Relaxed structures from a DFT study of interstitial O at the coincidence interface of tetragonal MoSi2(110) with Ti(0001)

They can include metastable forms and reference structures, such as a clean host or a free molecule. Learned potentials proposed many of the starting structures, and made any amorphous part.

A slab (Mo24OSi48Ti36, net moment 9.3 μB), relaxed in r2SCAN with the first 21 atoms held:
109
Lattice="9.0347 0 0 4.4959 7.8367 0 0 0 33.43" pbc="T T F"
Ti 10.516 4.363 13.016
Ti 2.945 1.771 13.257
Ti 9.066 1.794 13.306
Ti 4.446 4.381 13.315
Ti 7.566 4.384 13.306
Ti 8.995 6.923 13.257
Ti 12.007 6.926 13.315
Ti 5.987 1.74 13.469
Ti 5.987 6.973 13.479
Si 1.507 1.672 15.484
Si 3.769 3 15.485
Si 8.193 3.018 15.507
Si 3.794 5.703 15.51
Si 8.194 5.725 15.484
Si 10.472 7.026 15.485
Mo 10.506 4.357 15.568
Mo 3.746 0.442 15.699
Mo 8.253 0.444 15.681
Mo 5.991 4.351 15.681
Si 5.982 1.737 15.907
Si 6.004 6.983 15.912
O 4.504 4.365 5.716
Ti 4.493 2.58 6.409
Ti 11.978 5.251 6.381
Ti 3.019 0.007 6.513
Ti 6.033 5.282 6.501
Ti 9.018 5.251 6.514
Ti 6.028 0.029 6.615
Ti 9.05 0.053 6.571
Ti 7.553 2.607 6.564
Ti 10.495 2.591 6.7
Ti 3.116 1.72 8.701
Ti 5.976 1.836 8.717
Ti 7.523 4.347 8.682
Ti 10.561 4.46 8.672
Ti 12.075 6.907 8.674
Ti 6.008 7.02 8.722
Ti 8.966 6.968 8.697
Ti 8.918 1.71 8.761
Ti 4.468 4.321 8.833
Ti 1.514 2.601 10.938
Ti 8.981 5.236 10.987
Ti 3.027 5.268 10.996
Ti 6.049 0.051 11.058
Ti 4.538 2.596 11.082
Ti 7.455 2.63 11.115
Ti 6.021 5.295 11.065
Ti 4.539 7.797 11.107
Ti 7.438 7.818 11.081
Si 9.394 3.713 17.791
Si 11.621 5.003 17.791
Si 4.844 1.078 17.946
Si 9.387 1.1 17.863
Mo 2.608 2.402 17.864
Mo 7.149 2.414 17.922
Si 4.858 3.71 17.863
Si 7.123 5.008 17.864
Mo 4.833 6.305 17.922
Mo 9.376 6.316 17.864
Si 7.14 7.641 17.948
Si 11.629 7.617 17.863
Si 1.489 1.76 20.13
Si 3.72 3.052 20.129
Mo 10.508 4.359 20.135
Si 8.262 5.666 20.13
Si 10.493 6.957 20.129
Mo 3.743 0.441 20.165
Mo 8.261 0.44 20.15
Si 6.014 1.756 20.161
Si 8.255 3.054 20.151
Mo 5.991 4.359 20.151
Si 3.726 5.664 20.152
Si 5.968 6.962 20.161
Si 4.865 1.09 22.416
Si 9.38 1.09 22.405
Mo 2.608 2.399 22.405
Mo 7.128 2.401 22.41
Si 4.87 3.711 22.405
Si 9.392 3.713 22.402
Si 7.112 5.007 22.405
Si 11.624 5.005 22.402
Mo 4.854 6.317 22.41
Mo 9.374 6.318 22.405
Si 7.117 7.627 22.416
Si 11.636 7.628 22.405
Mo 3.743 0.441 24.655
Mo 8.26 0.441 24.653
Si 1.497 1.756 24.689
Si 6.016 1.757 24.692
Si 3.719 3.044 24.689
Si 8.238 3.044 24.691
Mo 5.991 4.359 24.653
Mo 10.508 4.359 24.653
Si 3.744 5.674 24.691
Si 8.263 5.674 24.689
Si 5.966 6.961 24.692
Si 10.485 6.961 24.689
Mo 2.608 2.4 26.846
Mo 7.126 2.4 26.847
Mo 4.856 6.318 26.847
Mo 9.374 6.318 26.846
Si 4.843 1.077 26.925
Si 9.36 1.077 26.923
Si 4.891 3.722 26.923
Si 9.409 3.722 26.924
Si 7.091 4.996 26.923
Si 11.608 4.995 26.924
Si 7.139 7.64 26.925
Si 11.657 7.64 26.923

A slab (Mo24OSi48Ti36, net moment 10 μB), relaxed in r2SCAN with the first 21 atoms held:
109
Lattice="9.0347 0 0 4.4959 7.8367 0 0 0 33.43" pbc="T T F"
Ti 10.516 4.363 13.016
Ti 2.945 1.771 13.257
Ti 9.066 1.794 13.306
Ti 4.446 4.381 13.315
Ti 7.566 4.384 13.306
Ti 8.995 6.923 13.257
Ti 12.007 6.926 13.315
Ti 5.987 1.74 13.469
Ti 5.987 6.973 13.479
Si 1.507 1.672 15.484
Si 3.769 3 15.485
Si 8.193 3.018 15.507
Si 3.794 5.703 15.51
Si 8.194 5.725 15.484
Si 10.472 7.026 15.485
Mo 10.506 4.357 15.568
Mo 3.746 0.442 15.699
Mo 8.253 0.444 15.681
Mo 5.991 4.351 15.681
Si 5.982 1.737 15.907
Si 6.004 6.983 15.912
Ti 3.001 0.009 6.515
Ti 6.015 0.014 6.549
Ti 4.505 2.622 6.548
Ti 7.512 2.622 6.512
Ti 12.031 5.24 6.506
Ti 9.028 0.01 6.552
Ti 10.524 2.612 6.56
Ti 6.001 5.236 6.553
Ti 9.002 5.24 6.558
Ti 3.014 1.717 8.691
Ti 6.027 1.763 8.713
Ti 8.968 1.752 8.697
Ti 7.483 4.318 8.697
Ti 4.481 4.365 8.69
Ti 10.544 4.379 8.664
Ti 6.007 6.984 8.717
Ti 8.983 7.007 8.691
Ti 12.012 6.963 8.69
Ti 10.52 2.594 10.976
Ti 8.983 5.247 10.976
Ti 3.028 5.258 11.004
Ti 6.026 0.05 11.084
Ti 4.541 2.614 11.084
Ti 7.48 2.604 11.107
Ti 6.002 5.293 11.096
Ti 4.538 7.821 11.096
Ti 7.441 7.815 11.079
Si 9.395 3.713 17.79
Si 11.622 5.003 17.791
Si 4.845 1.078 17.946
Si 9.387 1.099 17.862
Mo 2.608 2.402 17.865
Mo 7.15 2.412 17.922
Si 4.859 3.709 17.862
Si 7.124 5.007 17.863
Mo 4.833 6.305 17.922
Mo 9.376 6.315 17.865
Si 7.141 7.64 17.948
Si 11.63 7.617 17.862
Si 1.49 1.759 20.126
Si 3.721 3.052 20.128
Mo 5.991 4.359 20.146
Mo 10.509 4.358 20.138
Si 8.262 5.664 20.129
Si 10.494 6.956 20.126
Mo 3.744 0.44 20.168
Mo 8.261 0.439 20.152
Si 6.015 1.756 20.161
Si 8.255 3.054 20.151
Si 3.728 5.663 20.152
Si 5.969 6.96 20.162
Si 4.869 1.089 22.419
Si 9.38 1.089 22.402
Mo 2.612 2.399 22.407
Mo 7.124 2.41 22.408
Si 4.877 3.712 22.402
Si 9.393 3.709 22.405
Si 7.108 5.003 22.402
Si 11.626 5.005 22.404
Mo 4.86 6.306 22.41
Mo 9.372 6.315 22.407
Si 7.117 7.626 22.419
Si 11.638 7.628 22.402
Mo 8.26 0.443 24.62
Mo 3.745 0.439 24.665
Si 6.024 1.747 24.7
Si 1.502 1.757 24.681
Si 3.716 3.042 24.662
Si 8.243 3.033 24.699
Mo 5.99 4.361 24.7
Mo 10.51 4.356 24.663
Si 3.737 5.686 24.696
Si 8.267 5.676 24.662
Si 5.96 6.974 24.698
Si 10.483 6.957 24.681
Mo 2.632 2.405 26.845
Mo 9.358 6.3 26.845
Si 4.86 1.055 26.949
Si 9.392 1.079 26.865
Mo 7.171 2.325 26.853
Si 4.843 3.686 26.906
Si 9.421 3.696 26.949
Si 7.147 5.021 26.906
Si 11.607 5.003 26.946
Mo 4.832 6.36 26.851
Si 7.134 7.645 26.947
Si 11.64 7.615 26.865
O 5.884 4.545 28.072

A slab (Mo24OSi48Ti36, net moment 9.4 μB), relaxed in r2SCAN with the first 21 atoms held:
109
Lattice="9.0347 0 0 4.4959 7.8367 0 0 0 33.43" pbc="T T F"
Ti 10.516 4.363 13.016
Ti 2.945 1.771 13.257
Ti 9.066 1.794 13.306
Ti 4.446 4.381 13.315
Ti 7.566 4.384 13.306
Ti 8.995 6.923 13.257
Ti 12.007 6.926 13.315
Ti 5.987 1.74 13.469
Ti 5.987 6.973 13.479
Si 1.507 1.672 15.484
Si 3.769 3 15.485
Si 8.193 3.018 15.507
Si 3.794 5.703 15.51
Si 8.194 5.725 15.484
Si 10.472 7.026 15.485
Mo 10.506 4.357 15.568
Mo 3.746 0.442 15.699
Mo 8.253 0.444 15.681
Mo 5.991 4.351 15.681
Si 5.982 1.737 15.907
Si 6.004 6.983 15.912
O 4.503 4.369 5.715
Ti 4.486 2.582 6.411
Ti 11.981 5.261 6.382
Ti 3.017 0.013 6.515
Ti 9.015 5.25 6.515
Ti 6.035 5.278 6.496
Ti 6.029 0.027 6.609
Ti 9.046 0.052 6.572
Ti 7.548 2.614 6.566
Ti 10.498 2.595 6.695
Ti 3.11 1.723 8.706
Ti 5.973 1.832 8.716
Ti 7.52 4.35 8.687
Ti 10.562 4.46 8.67
Ti 12.071 6.913 8.68
Ti 6.007 7.015 8.72
Ti 8.968 6.97 8.692
Ti 8.922 1.713 8.753
Ti 4.471 4.324 8.829
Ti 1.509 2.602 10.941
Ti 8.983 5.239 10.986
Ti 3.03 5.264 10.996
Ti 6.042 0.051 11.06
Ti 4.54 2.602 11.082
Ti 7.457 2.624 11.114
Ti 6.017 5.295 11.068
Ti 4.54 7.801 11.107
Ti 7.44 7.816 11.081
Si 9.394 3.713 17.791
Si 11.621 5.003 17.791
Si 4.844 1.078 17.946
Si 9.387 1.1 17.863
Mo 2.608 2.402 17.864
Mo 7.149 2.413 17.922
Si 4.858 3.709 17.863
Si 7.123 5.008 17.864
Mo 4.833 6.304 17.922
Mo 9.376 6.316 17.864
Si 7.14 7.64 17.948
Si 11.629 7.617 17.863
Si 1.49 1.76 20.13
Si 3.72 3.052 20.129
Mo 10.509 4.359 20.135
Si 8.262 5.665 20.13
Si 10.493 6.957 20.129
Mo 3.744 0.44 20.165
Mo 8.261 0.44 20.15
Si 6.014 1.755 20.161
Si 8.255 3.054 20.151
Mo 5.991 4.359 20.151
Si 3.727 5.663 20.152
Si 5.968 6.962 20.161
Si 4.865 1.09 22.416
Si 9.381 1.09 22.405
Mo 2.609 2.399 22.405
Mo 7.129 2.401 22.41
Si 4.87 3.71 22.405
Si 9.393 3.712 22.402
Si 7.112 5.007 22.406
Si 11.624 5.005 22.402
Mo 4.854 6.316 22.41
Mo 9.374 6.318 22.405
Si 7.117 7.627 22.416
Si 11.637 7.627 22.405
Mo 3.743 0.44 24.655
Mo 8.261 0.44 24.653
Si 1.497 1.756 24.689
Si 6.016 1.756 24.692
Si 3.72 3.043 24.689
Si 8.239 3.044 24.691
Mo 5.991 4.358 24.653
Mo 10.509 4.358 24.653
Si 3.744 5.673 24.691
Si 8.263 5.674 24.689
Si 5.967 6.96 24.692
Si 10.485 6.961 24.689
Mo 2.609 2.399 26.846
Mo 7.127 2.4 26.847
Mo 4.856 6.317 26.847
Mo 9.374 6.317 26.846
Si 4.843 1.077 26.925
Si 9.361 1.077 26.923
Si 4.892 3.721 26.923
Si 9.409 3.722 26.924
Si 7.091 4.995 26.923
Si 11.608 4.995 26.924
Si 7.14 7.64 26.925
Si 11.657 7.64 26.923
